Relaxed surfaces of SNa2O4 (Fddd)

Miller indices refer to the conventional cell with roughly a = 5.5 Å, b = 10.2 Å, c = 24.5 Å. A slab's termination, or an adsorbate's site, needn't be the most stable one. Unless it was free, the lattice is the bulk crystal's, which may come from another functional.

A (001) slab (8 Na, 16 O and 4 S atoms), relaxed in r2SCAN:
28
Lattice="5.5496 0 0 2.7748 5.0775 0 0 0 25.7957" pbc="T T F"
O 3.644 1.037 7.409
O 6.068 1.501 7.409
S 4.856 1.269 8.218
Na 2.216 2.812 8.327
Na 4.722 4.804 8.327
O 5.112 0.06 9.065
O 4.6 2.479 9.065
O 2.339 0.072 10.564
O 1.823 2.467 10.564
Na 4.997 2.86 11.335
Na 7.489 4.756 11.335
S 2.081 1.269 11.405
O 0.881 1.04 12.241
O 3.282 1.499 12.241
O 5.043 3.578 13.555
O 7.444 4.038 13.555
S 6.243 3.808 14.391
Na 0.835 0.321 14.461
Na 3.327 2.218 14.461
O 6.502 2.611 15.232
O 5.985 5.005 15.232
O 3.725 2.598 16.731
O 3.212 5.018 16.731
Na 3.603 0.273 17.469
Na 6.109 2.265 17.469
S 3.469 3.808 17.578
O 2.257 3.576 18.386
O 4.681 4.04 18.386

A (001) slab (8 Na, 16 O and 4 S atoms), relaxed in r2SCAN:
28
Lattice="5.5496 0 0 2.7748 5.0775 0 0 0 25.5925" pbc="T T F"
O 3.222 2.597 7.36
O 3.715 5.019 7.36
Na 3.308 0.375 8.204
Na 6.404 2.164 8.204
S 3.469 3.808 8.173
O 4.683 3.59 9.017
O 2.254 4.026 9.017
O 3.299 1.178 10.381
O 0.863 1.361 10.381
S 2.081 1.269 11.224
Na 4.768 2.878 11.24
Na 7.719 4.739 11.24
O 1.992 0.048 12.059
O 2.17 2.49 12.059
O 4.945 0.048 13.533
O 4.767 2.49 13.533
S 4.856 1.269 14.369
Na 2.169 2.878 14.353
Na 4.768 4.739 14.353
O 3.638 1.178 15.212
O 6.074 1.361 15.212
O 2.254 3.59 16.575
O 4.683 4.026 16.575
Na 3.629 0.375 17.388
Na 6.083 2.164 17.388
S 3.469 3.808 17.419
O 3.715 2.597 18.233
O 3.222 5.019 18.233

A (011) slab (24 Na, 48 O and 12 S atoms), relaxed in r2SCAN:
84
Lattice="5.5496 0 0 0 13.2781 0 0 0 28.3426" pbc="T T F"
Na 2.231 0.193 7.565
Na 0.543 6.832 7.565
O 3.637 6.231 8.03
O 4.687 12.87 8.03
O 3.776 1.795 8.269
O 4.548 8.434 8.269
O 0.622 1.417 8.602
Na 3.829 4.04 8.636
O 2.152 8.056 8.602
Na 4.496 10.679 8.636
O 0.684 4.929 8.661
O 2.091 11.569 8.661
S 4.82 0.859 8.784
S 3.505 7.498 8.784
S 0.864 4.608 10.088
S 1.911 11.247 10.088
O 4.545 0.646 10.236
O 3.779 7.285 10.236
O 2.071 3.763 10.259
O 0.704 10.402 10.259
Na 2.191 1.451 10.388
Na 0.583 8.091 10.388
O 5.189 3.911 10.564
O 3.135 10.55 10.564
O 1.057 5.841 10.9
O 1.718 12.48 10.9
Na 3.444 5.309 11.535
Na 4.881 11.948 11.535
Na 4.994 2.179 12.086
Na 3.331 8.818 12.086
O 2.025 1.597 12.758
O 0.75 8.236 12.758
O 3.314 3.593 13.149
O 5.011 10.232 13.149
O 4.996 0.231 13.329
Na 0.825 5.97 13.275
O 3.328 6.87 13.329
Na 1.95 12.609 13.275
O 0.872 3.63 13.354
O 1.903 10.269 13.354
S 2.107 2.838 13.567
S 0.668 9.477 13.567
S 3.443 6.557 14.775
S 4.882 13.196 14.775
O 2.221 2.525 15.014
O 4.678 5.765 14.989
O 0.553 9.164 15.014
O 3.647 12.404 14.989
Na 4.725 3.425 15.068
Na 3.6 10.064 15.068
O 2.236 5.802 15.194
O 0.539 12.441 15.194
O 4.8 1.159 15.585
O 3.525 7.798 15.585
Na 2.219 0.576 16.257
Na 0.556 7.216 16.257
Na 2.106 4.086 16.808
Na 0.669 10.725 16.808
O 4.493 3.554 17.442
O 3.831 10.193 17.442
O 0.361 5.484 17.778
O 2.414 12.123 17.778
Na 4.966 1.304 17.954
Na 3.358 7.943 17.954
O 1.77 2.11 18.107
O 3.478 5.632 18.083
O 1.004 8.749 18.107
O 4.846 12.271 18.083
S 4.686 4.787 18.254
S 3.638 11.426 18.254
S 2.045 1.897 19.558
S 0.73 8.536 19.558
O 3.397 1.339 19.741
O 4.866 4.465 19.682
Na 1.721 5.355 19.707
O 4.927 7.978 19.741
O 3.459 11.104 19.682
Na 1.054 11.994 19.707
O 1.001 0.961 20.074
O 1.773 7.6 20.074
O 1.913 3.164 20.312
O 0.862 9.803 20.312
Na 5.006 2.562 20.778
Na 3.318 9.202 20.778

A (010) slab (24 Na, 48 O and 12 S atoms), relaxed in r2SCAN:
84
Lattice="5.5496 0 0 2.7748 12.2689 0 0 0 30.7235" pbc="T T F"
Na 3.73 7.767 7.533
Na 5.981 10.636 7.533
O 6.137 8.419 7.673
O 3.574 9.984 7.673
O 5.206 6.602 8.915
O 2.089 6.945 8.864
S 6.318 7.598 8.9
S 3.394 10.805 8.9
O 7.623 11.458 8.864
O 4.506 11.801 8.915
Na 1.82 1.55 9.99
Na 5.117 4.584 9.99
O 6.201 8.436 10.123
O 3.511 9.967 10.123
O 4.947 2.371 10.385
O 1.99 3.763 10.385
Na 3.587 7.618 10.612
Na 6.125 10.785 10.612
O 3.543 0.707 11.435
O 3.394 5.428 11.435
O 0.433 0.589 11.624
S 4.801 1.49 11.555
S 2.136 4.644 11.555
O 6.504 5.545 11.624
Na 6.405 7.687 12.454
Na 3.307 10.717 12.454
O 4.75 2.277 12.817
O 2.187 3.857 12.817
O 3.375 8.436 12.831
O 6.337 9.967 12.831
Na 2.102 1.556 13.164
Na 4.835 4.578 13.164
O 4.704 6.782 13.972
O 5.008 11.621 13.972
S 3.478 7.613 14.065
S 6.234 10.791 14.065
O 2.259 6.776 14.174
O 7.453 11.627 14.174
Na 4.745 1.524 15.043
Na 2.193 4.611 15.043
O 3.57 8.467 15.273
O 6.141 9.937 15.273
O 2.183 2.332 15.451
O 4.754 3.802 15.451
Na 6.132 7.658 15.68
Na 3.58 10.745 15.68
O 0.872 0.642 16.55
O 6.065 5.493 16.55
S 2.091 1.478 16.658
S 4.846 4.656 16.658
O 3.316 0.648 16.752
O 3.621 5.487 16.752
Na 3.489 7.691 17.559
Na 6.223 10.713 17.559
O 1.988 2.302 17.893
O 4.949 3.832 17.893
O 6.137 8.412 17.906
O 3.574 9.992 17.906
Na 5.018 1.552 18.269
Na 1.919 4.582 18.269
O 1.82 6.724 19.099
O 7.892 11.68 19.099
S 6.188 7.625 19.168
S 3.524 10.778 19.168
O 4.93 6.841 19.289
O 4.782 11.562 19.289
Na 2.199 1.484 20.111
Na 4.738 4.651 20.111
O 6.335 8.506 20.339
O 3.377 9.898 20.339
O 4.813 2.302 20.6
O 2.124 3.833 20.6
Na 3.207 7.685 20.733
Na 6.505 10.719 20.733
O 3.819 0.468 21.809
S 4.93 1.464 21.824
S 2.007 4.671 21.824
O 3.118 5.667 21.809
O 0.702 0.811 21.859
O 6.235 5.324 21.859
O 4.75 2.285 23.051
O 2.187 3.85 23.051
Na 2.343 1.633 23.191
Na 4.594 4.501 23.191

A (113) slab (24 Na, 48 O and 12 S atoms), relaxed in r2SCAN:
84
Lattice="5.7862 0 0 -1.7942 14.2789 0 0 0 27.4928" pbc="T T F"
Na 0.881 12.625 7.569
O 2.808 11.423 7.939
O 2.642 7.437 7.951
Na -1.022 8.728 8.112
O -1.351 13.239 8.16
O -0.612 10.974 8.35
Na 1.525 5.121 8.507
O 3.432 3.836 8.603
S 4.028 11.896 8.631
O 3.435 0.003 8.851
Na 5.586 1.009 9.012
O 5.031 5.547 9.287
S 2.245 7.861 9.306
O 0.964 8.616 9.269
O -0.207 3.236 9.607
S 4.446 4.22 9.595
O 3.308 8.722 9.892
Na 1.47 10.838 10.011
O 3.759 11.903 10.094
O 2.043 6.661 10.16
S 3.014 0.099 10.26
O 1.822 0.975 10.38
O 0.861 13.043 10.81
O 3.801 4.228 10.948
O 4.156 0.653 11.044
Na -0.138 6.953 10.967
Na 1.682 3.129 11.104
Na 4.068 10.077 11.605
Na -1.425 13.597 11.597
O 0.646 4.923 12.178
Na 2.777 6.043 12.245
O 0.222 8.797 12.251
Na 4.552 2.514 12.371
O 1.871 10.546 12.456
O 2.54 8.278 12.896
S 1.418 9.244 13.007
O 0.599 1.15 13.095
O -1.03 11.726 13.058
Na 1.248 12.664 13.159
O 2.394 2.761 13.403
O 4.865 6.316 13.361
S 0.08 5.23 13.514
S 1.714 1.575 13.979
O 2.716 0.488 14.131
O 5.187 4.043 14.09
Na 4.538 8.419 14.334
O 1.195 5.655 14.398
O 1.03 9.358 14.435
S -1.418 11.84 14.486
O 3.246 12.806 14.597
O 3.915 10.538 15.036
Na 3.028 4.291 15.122
Na 4.804 0.762 15.247
O -0.222 12.286 15.242
O 1.148 1.882 15.314
Na 1.425 7.487 15.895
Na 1.719 11.006 15.888
Na 0.112 3.676 16.389
O 3.424 6.152 16.448
O 3.78 2.577 16.545
Na 0.138 14.13 16.526
O -0.861 8.041 16.683
O -0.027 5.83 17.113
S 4.566 6.706 17.232
O 5.538 0.144 17.333
O 2.027 9.181 17.399
Na 4.316 10.246 17.482
O 2.479 12.362 17.601
S 3.134 2.585 17.897
O 2.002 3.568 17.886
O 2.549 1.258 18.206
O -0.964 12.468 18.224
S 3.541 13.222 18.187
Na 1.994 5.796 18.48
O 4.146 6.802 18.642
O 4.148 2.969 18.89
S 1.758 9.188 18.862
Na 0.269 1.684 18.985
O 0.612 10.109 19.143
O 1.351 7.844 19.333
Na 1.022 12.356 19.381
O 3.144 13.647 19.541
O 2.978 9.661 19.554
Na -0.881 8.459 19.923

A (001) slab (16 Na, 32 O and 8 S atoms), relaxed in r2SCAN with the first 32 atoms held:
56
Lattice="5.5496 0 0 2.7748 5.0775 0 0 0 38.0647" pbc="T T F"
O 0.86 1.183 12.251
O 3.302 1.356 12.251
O 5.022 3.722 13.544
O 7.464 3.894 13.544
Na 0.777 0.336 14.431
Na 3.385 2.203 14.431
S 6.243 3.808 14.379
O 6.328 2.589 15.217
O 6.158 5.027 15.217
O 3.384 2.589 16.713
O 3.554 5.027 16.713
Na 3.385 0.336 17.5
Na 6.327 2.203 17.5
S 3.469 3.808 17.551
O 4.689 3.722 18.386
O 2.248 3.894 18.386
O 3.302 1.183 19.679
O 0.86 1.356 19.679
S 2.081 1.269 20.514
Na 4.772 2.874 20.565
Na 7.714 4.742 20.565
O 1.996 0.051 21.351
O 2.166 2.488 21.351
O 4.941 0.051 22.848
O 4.771 2.488 22.848
Na 2.165 2.874 23.634
Na 4.772 4.742 23.634
S 4.856 1.269 23.685
O 3.635 1.183 24.52
O 6.077 1.356 24.52
O 2.248 3.722 25.813
O 4.689 3.894 25.813
O 3.632 1.105 7.402
O 6.08 1.433 7.402
S 4.856 1.269 8.21
Na 2.193 2.814 8.32
Na 4.744 4.802 8.32
O 5.037 0.047 9.057
O 4.675 2.492 9.057
O 2.201 0.052 10.575
O 1.961 2.487 10.575
Na 4.947 2.872 11.345
Na 7.539 4.744 11.345
S 2.081 1.269 11.416
S 3.469 3.808 26.649
Na 3.56 0.334 26.72
Na 6.152 2.205 26.72
O 3.588 2.591 27.49
O 3.349 5.025 27.49
O 6.424 2.586 29.008
O 6.063 5.031 29.008
Na 0.806 0.275 29.745
Na 3.356 2.264 29.745
S 6.243 3.808 29.854
O 5.02 3.644 30.663
O 7.467 3.972 30.663

A (011) slab (40 Na, 80 O and 20 S atoms), relaxed in r2SCAN with the first 56 atoms held:
140
Lattice="5.5496 0 0 0 13.2781 0 0 0 37.7257" pbc="T T F"
S 3.469 6.552 14.778
S 4.856 13.191 14.778
O 2.166 2.535 15.011
O 4.689 5.747 15.017
O 0.609 9.174 15.011
O 3.635 12.386 15.017
Na 4.772 3.409 15.067
Na 3.552 10.049 15.067
O 2.248 5.813 15.177
O 0.527 12.452 15.177
O 4.771 1.153 15.583
O 3.554 7.792 15.583
Na 2.165 0.574 16.241
Na 0.61 7.213 16.241
Na 2.165 4.124 16.793
Na 0.61 10.763 16.793
O 4.771 3.545 17.451
O 3.554 10.184 17.451
O 0.527 5.523 17.858
O 2.248 12.162 17.858
Na 4.772 1.288 17.967
O 2.166 2.162 18.023
O 3.635 5.589 18.017
Na 3.552 7.927 17.967
O 0.609 8.801 18.023
O 4.689 12.228 18.017
S 4.856 4.785 18.256
S 3.469 11.424 18.256
S 2.081 1.854 19.469
S 0.694 8.493 19.469
O 0.86 1.05 19.709
O 4.941 4.477 19.703
O 1.915 7.689 19.709
O 3.384 11.116 19.703
Na 1.998 5.351 19.759
Na 0.777 11.99 19.759
O 3.302 1.116 19.868
O 5.022 7.755 19.868
O 1.996 3.094 20.275
O 0.779 9.733 20.275
Na 4.939 2.515 20.933
Na 3.385 9.154 20.933
Na 4.939 6.065 21.485
Na 3.385 12.704 21.485
O 1.996 5.486 22.142
O 0.779 12.126 22.142
O 5.022 0.826 22.549
O 3.302 7.465 22.549
O 1.915 0.892 22.708
Na 1.998 3.23 22.658
O 4.941 4.104 22.715
O 0.86 7.531 22.708
Na 0.777 9.869 22.658
O 3.384 10.743 22.715
S 0.694 0.087 22.948
S 2.081 6.726 22.948
Na 2.227 0.195 7.56
Na 0.547 6.834 7.56
O 3.636 6.231 8.024
O 4.688 12.87 8.024
O 3.775 1.794 8.268
O 4.55 8.433 8.268
O 0.621 1.418 8.603
Na 3.83 4.04 8.629
O 2.154 8.057 8.603
Na 4.495 10.679 8.629
O 0.684 4.932 8.657
O 2.09 11.571 8.657
S 4.819 0.858 8.782
S 3.506 7.497 8.782
S 0.863 4.61 10.085
S 1.912 11.249 10.085
O 4.543 0.64 10.233
O 3.782 7.279 10.233
O 2.072 3.767 10.256
O 0.703 10.406 10.256
Na 2.193 1.454 10.384
Na 0.582 8.093 10.384
O 5.19 3.909 10.557
O 3.135 10.548 10.557
O 1.051 5.844 10.897
O 1.723 12.483 10.897
Na 3.448 5.296 11.537
Na 4.877 11.935 11.537
Na 5 2.172 12.08
Na 3.324 8.811 12.08
O 1.993 1.6 12.755
O 0.782 8.239 12.755
O 3.323 3.569 13.16
O 5.002 10.208 13.16
O 4.94 0.222 13.328
O 0.878 3.658 13.32
Na 0.818 5.981 13.268
O 3.384 6.861 13.328
O 1.897 10.297 13.32
Na 1.957 12.62 13.268
S 2.092 2.843 13.561
S 0.683 9.482 13.561
S 4.867 3.796 24.164
S 3.457 10.435 24.164
O 3.653 2.981 24.406
O 2.165 6.417 24.398
O 4.672 9.62 24.406
O 0.61 13.056 24.398
Na 3.593 0.659 24.458
Na 4.732 7.298 24.458
O 0.548 3.07 24.566
O 2.227 9.71 24.566
O 4.768 5.039 24.97
O 3.557 11.678 24.97
Na 2.225 4.467 25.646
Na 0.55 11.106 25.646
Na 0.673 1.343 26.189
Na 2.102 7.982 26.189
O 3.826 0.795 26.829
O 4.498 7.434 26.829
O 2.415 2.73 27.169
O 0.36 9.369 27.169
Na 4.968 5.185 27.342
Na 3.356 11.824 27.342
O 4.847 2.872 27.47
O 1.768 5.999 27.493
O 3.478 9.511 27.47
O 1.007 12.638 27.493
S 3.637 2.029 27.641
S 4.687 8.668 27.641
S 2.044 5.782 28.944
S 0.731 12.421 28.944
O 3.459 1.707 29.069
Na 1.055 2.599 29.096
O 3.396 5.221 29.123
O 4.865 8.346 29.069
Na 1.72 9.238 29.096
O 4.929 11.86 29.123
O 1 4.845 29.458
O 1.775 11.484 29.458
O 0.861 0.408 29.702
O 1.914 7.047 29.702
Na 5.002 6.444 30.166
Na 3.322 13.083 30.166
